Relaxed structures: P63/mmc WS2(0001) on Fm-3m Be2C(111)

1 cell of WS2(0001) on 1 of Be2C(111), with [1-210] along [10-1]; the film is strained by −3.5% and −3.5% in the plane and +2.3% along its normal. The learned potential PET-MAD placed the film on the substrate, for up to three pairs of terminations. DFT then relaxed up to 6 Å on each side of the interface, with the rest of the substrate held and the rest of the film rigid, and the same atoms of each slab alone.

The interface (16 Be, 8 C, 8 S and 4 W atoms), relaxed in r2SCAN+rVV10:
36
Lattice="3.0583 0 0 -1.5291 2.6486 0 0 0 56" pbc="T T F"
Be 1.53 0.885 6.614
C 0.001 1.766 7.087
Be 0.001 0.001 7.708
Be 0.001 1.767 8.963
C 0 0.001 9.6
Be 1.53 0.883 10.209
Be 0 0 11.451
C 1.529 0.883 12.075
Be 0 1.766 12.699
Be 1.529 0.883 13.948
C 0 1.766 14.572
Be 0 0 15.196
Be 0 1.766 16.445
C 0 0 17.069
Be 1.529 0.883 17.693
Be 0 0 18.942
C 1.529 0.883 19.566
Be 0 1.766 20.191
Be 1.527 0.884 21.441
C 0 1.766 22.052
Be -1.528 2.647 22.681
Be -0.001 1.766 23.967
C 3.057 0 24.554
Be 1.53 0.881 25.117
S 1.524 0.887 27.408
W -0.005 1.77 29.007
S 1.524 0.887 30.614
S 1.527 2.643 33.823
W -0.003 1.76 35.422
S 1.527 2.644 37.022
S -0.004 1.753 40.185
W 1.525 2.635 41.784
S -0.004 1.753 43.383
S 1.527 2.625 46.448
W -0.002 1.741 48.049
S 1.528 2.626 49.649

The strained slab of P63/mmc WS2(0001) alone (8 S and 4 W atoms), relaxed in r2SCAN+rVV10:
12
Lattice="3.0583 0 0 -1.5291 2.6486 0 0 0 35.84" pbc="T T F"
S 1.528 0.885 6.745
W -0.002 1.768 8.347
S 1.528 0.885 9.948
S 1.524 2.642 13.114
W -0.006 1.759 14.714
S 1.523 2.642 16.314
S -0.007 1.751 19.476
W 1.522 2.634 21.075
S -0.007 1.752 22.674
S 1.524 2.623 25.74
W -0.005 1.74 27.34
S 1.525 2.625 28.941
